Relaxed surfaces of Ba2Cd3O5 (C2/m)

Miller indices refer to the conventional cell with roughly a = 12.5 Å, b = 3.6 Å, c = 14.5 Å, beta = 96.1°. A slab's termination, or an adsorbate's site, needn't be the most stable one. Unless it was free, the lattice is the bulk crystal's, which may come from another functional.

A (10-3) slab (20 Ba, 30 Cd and 50 O atoms), relaxed in r2SCAN:
100
Lattice="3.6374 0 0 0 38.7835 0 0 0 25.8997" pbc="T T F"
Ba 0 11.574 7.948
O 1.819 2.271 8.23
Cd 0 3.632 8.199
O 1.819 9.405 8.209
O 1.819 13.456 8.183
O 0 5.802 8.332
Cd 0 8.007 8.311
O 1.819 17.876 8.273
Cd 0 19.261 8.318
O 1.819 24.916 8.347
O 1.819 29.418 8.346
Cd 0 35.06 8.322
O 1.819 36.449 8.261
Cd 0 23.513 8.368
Cd 0 30.805 8.372
Ba 0 15.579 8.536
Ba 0 38.778 8.467
Ba 0 27.167 8.639
O 0 21.385 8.675
O 0 32.935 8.671
Ba 1.819 5.777 10.193
O 1.819 0.013 10.358
O 0 11.846 10.513
Cd 1.819 13.254 10.468
O 1.819 15.521 10.531
Cd 1.819 2.279 10.616
O 0 3.584 10.612
O 0 7.758 10.641
Cd 1.819 17.766 10.591
O 1.819 27.172 10.588
Ba 1.819 32.965 10.649
Cd 1.819 36.528 10.584
O 0 19.074 10.661
Ba 1.819 21.356 10.66
O 0 23.641 10.709
Cd 1.819 24.947 10.684
Cd 1.819 29.371 10.702
O 0 30.648 10.731
O 0 35.236 10.688
Ba 1.819 9.659 11.001
Ba 0 38.777 12.587
O 1.819 13.319 12.804
Ba 0 15.524 12.834
O 1.819 1.942 12.95
Cd 0 7.422 12.898
Cd 0 11.922 12.882
O 1.819 17.654 12.907
Cd 0 19.138 12.924
O 0 21.334 12.95
O 0 32.957 12.873
O 1.819 36.666 12.909
O 1.819 6.002 12.991
O 0 9.711 13.027
Cd 0 23.53 12.975
O 1.819 25.014 12.993
Cd 0 30.746 13.018
Cd 0 35.246 13.002
Ba 0 27.144 13.065
O 1.819 29.349 13.096
Ba 0 3.892 13.313
Ba 1.819 33.009 14.898
O 0 7.432 15.212
O 0 12.02 15.169
Cd 1.819 13.297 15.198
Cd 1.819 17.721 15.215
O 0 19.027 15.191
Ba 1.819 21.312 15.24
O 0 23.594 15.239
O 0 0.3 15.287
Cd 1.819 1.606 15.284
Cd 1.819 6.14 15.316
Ba 1.819 9.703 15.251
O 1.819 15.496 15.312
Cd 1.819 24.902 15.309
O 0 34.91 15.259
O 1.819 27.147 15.368
Cd 1.819 29.414 15.431
O 0 30.822 15.387
O 1.819 3.871 15.542
Ba 1.819 36.891 15.707
O 0 9.733 17.229
O 0 21.283 17.225
Ba 0 15.501 17.261
Ba 0 3.891 17.433
Ba 0 27.089 17.364
Cd 0 11.863 17.528
Cd 0 19.155 17.532
O 1.819 6.219 17.639
Cd 0 7.608 17.578
O 1.819 13.25 17.554
O 1.819 17.752 17.553
Cd 0 23.407 17.582
O 1.819 24.792 17.626
Cd 0 34.661 17.588
O 0 36.866 17.568
Cd 0 0.252 17.701
O 1.819 1.614 17.669
O 1.819 29.212 17.717
O 1.819 33.264 17.69
Ba 0 31.094 17.952

A (001) slab (8 Ba, 12 Cd and 20 O atoms), relaxed in r2SCAN with the first 16 atoms held:
40
Lattice="6.5216 0 0 2.0287 6.9861 0 0 0 30.1793" pbc="T T F"
Ba 5.718 0.233 12.147
Ba 6.733 3.726 12.147
O 1.694 1.402 13.014
O 2.708 4.895 13.014
Cd 3.421 2.794 13.481
Cd 4.435 6.287 13.481
O 5.451 2.205 14.185
O 6.466 5.698 14.185
Cd 0.862 1.643 15.194
Cd 1.877 5.136 15.194
O 2.617 3.028 15.67
O 3.632 6.521 15.67
Ba 4.179 0.68 16.113
Ba 5.194 4.173 16.113
O 6.281 1.964 17.213
O 7.295 5.457 17.213
Ba 2.116 3.212 8.311
O 4.525 4.238 8.742
O 3.557 0.945 8.75
Cd 6.015 5.814 9.173
Cd 5.208 2.217 9.299
O 0.655 1.991 10.047
O 7.963 5.057 9.977
Cd 2.494 1.106 10.824
Cd 3.501 4.713 10.805
O 4.188 2.564 11.35
O 5.237 6.043 11.349
Ba 1.829 3.269 18.345
Ba 2.903 6.718 18.276
O 3.402 0.904 18.7
O 4.453 4.39 18.723
Cd 5.137 2.303 19.203
Cd 6.182 5.766 19.23
O 0.462 1.526 20.23
O 1.727 5.363 20.274
Cd 2.466 1.198 20.864
Cd 3.751 4.589 20.962
O 4.119 2.476 21.339
O 5.208 6.181 21.345
Ba 5.531 0.239 21.883

A (311) slab (16 Ba, 24 Cd and 40 O atoms), relaxed in r2SCAN with the first 37 atoms held:
80
Lattice="8.3061 0 0 1.2147 14.8643 0 0 0 26.4335" pbc="T T F"
O 4.893 1.409 11.679
Cd 4.279 3.623 11.706
O 3.648 5.879 11.728
Cd 8.047 9.576 11.672
O 7.394 11.83 11.674
Cd 6.791 14.076 11.719
Ba 7.676 2.193 11.897
Ba 6.467 6.297 11.883
O 0.607 7.432 11.89
Ba 3.054 8.567 11.897
Ba 1.845 12.671 11.884
Cd 2.729 0.788 12.061
O 2.126 3.035 12.107
Cd 1.474 5.288 12.109
O 5.873 8.985 12.052
Cd 5.242 11.242 12.075
O 4.627 13.455 12.101
O 5.873 3.951 13.227
O 1.259 10.218 13.206
O 8.326 14.517 13.217
O 2.504 0.714 14.332
Cd 5.658 8.881 14.325
O 5.005 11.135 14.327
Cd 1.89 2.928 14.359
O 1.259 5.185 14.381
Cd 4.402 13.381 14.372
Ba 5.286 1.498 14.55
Ba 4.078 5.602 14.536
O 6.524 6.737 14.543
Ba 7.762 11.976 14.537
Ba 0.664 7.872 14.55
Cd 0.34 0.093 14.714
O 3.484 8.29 14.705
Cd 2.853 10.547 14.728
O 8.043 2.34 14.76
Cd 7.39 4.593 14.762
O 2.238 12.761 14.754
O 5.757 11.451 8.326
O 3.207 0.926 8.523
Ba 4.304 13.337 9.046
O 7.233 2.138 9.098
Cd 6.592 4.247 9.143
O 6.218 6.457 9.144
Ba 5.48 9.235 9.086
O 1.476 12.532 9.132
Cd 5.115 1.444 9.197
Ba 8.845 7.051 9.199
O 2.992 8.001 9.229
Cd 2.014 10.349 9.239
Cd 7.612 11.954 9.173
Cd 9.124 14.734 9.237
Ba 1.813 2.676 9.265
Cd 4.028 6.099 9.444
O 4.36 3.931 9.469
O 8.317 9.552 9.46
O 7.076 14.162 9.541
O 8.291 4.712 10.578
O 3.552 10.791 10.7
O 0.985 0.4 10.811
O 3.532 3.325 15.927
O 6.981 9.483 16.061
O 5.807 13.64 16.135
Cd 3.105 8.121 16.937
O 7.155 4.576 17.033
Ba 5.432 11.276 17.014
Cd 1.918 12.572 16.977
O 1.433 14.678 17.026
O 2.776 10.485 17.059
Ba 2.841 1.01 17.179
Cd 7.853 2.217 17.173
Cd 5.173 3.817 17.193
Ba 6.575 7.062 17.219
O 5.728 1.573 17.312
Ba 1.675 4.938 17.32
O 4.137 6.231 17.263
O 0.97 7.788 17.349
Cd 7.571 14.279 17.254
Cd 8.793 9.891 17.393
O 8.108 11.964 17.397
O 1.378 2.684 18.092

A (201) slab (16 Ba, 24 Cd and 40 O atoms), relaxed in r2SCAN with the first 26 atoms held:
80
Lattice="7.2747 0 0 -1.8187 16.3685 0 0 0 26.8036" pbc="T T F"
Cd 1.819 13.112 11.508
Cd 5.456 13.112 11.508
O 1.819 10.82 11.723
O 5.456 10.82 11.723
Cd 1.819 8.544 12.033
Cd 5.456 8.544 12.033
O 1.819 6.221 12.344
O 5.456 6.221 12.344
Ba 1.819 3.523 12.915
Ba 5.456 3.523 12.915
O 0 1.448 13.136
O 3.637 1.448 13.136
Ba 0 15.641 13.402
Ba 3.637 15.641 13.402
O 1.819 13.376 13.682
O 5.456 13.376 13.682
Ba 0 11.111 13.961
Ba 3.637 11.111 13.961
O 1.819 8.936 14.227
O 5.456 8.936 14.227
Ba 0 6.861 14.449
Ba 3.637 6.861 14.449
O 0 4.163 15.019
O 3.637 4.163 15.019
Cd 0 1.84 15.33
Cd 3.637 1.84 15.33
Ba 5.456 11.867 7.991
O -0.214 10.016 8.292
O 3.851 10.017 8.292
Ba 1.819 8.217 8.609
Ba 5.456 7.946 8.675
O 0.011 5.82 8.755
O 3.628 5.82 8.755
Ba 1.819 3.922 8.959
Ba 5.456 3.85 9.003
O 1.823 1.066 9.584
O 5.452 1.078 9.597
Cd -0.007 15.258 9.898
Cd 3.645 15.264 9.906
O -0.084 13.042 10.035
O 3.721 13.044 10.036
Cd 0.05 10.684 10.343
Cd 3.588 10.685 10.344
O 0.021 8.315 10.738
O 3.616 8.314 10.737
Cd 0.009 1.333 10.853
Cd 3.628 1.328 10.851
O 0 3.668 10.879
O 3.638 3.669 10.879
Cd 0.015 6 10.979
Cd 3.623 6.001 10.98
O 1.818 15.361 11.246
O 5.457 15.409 11.269
O 1.821 15.939 15.615
O 5.453 15.9 15.603
Cd 1.83 13.632 15.871
Cd 5.445 13.627 15.871
O 1.838 11.379 16.127
O 5.438 11.379 16.13
Cd 1.848 4.368 16.398
Cd 5.427 4.368 16.399
O 1.86 6.743 16.45
O 5.415 6.742 16.45
Cd 1.855 9.08 16.499
Cd 5.42 9.08 16.499
O 1.749 1.883 16.734
O 5.526 1.885 16.736
Cd 0 16.013 16.914
Cd 3.638 16.016 16.925
O 0.005 13.795 17.189
O 3.632 13.8 17.214
Cd 3.636 11.538 17.493
Cd 0.002 11.555 17.453
O 0 9.379 17.711
O 3.638 9.341 17.807
Ba 0 6.748 18.327
Ba 3.638 6.455 18.384
O 1.605 4.729 18.537
O 5.67 4.729 18.539
Ba 0 2.857 18.733
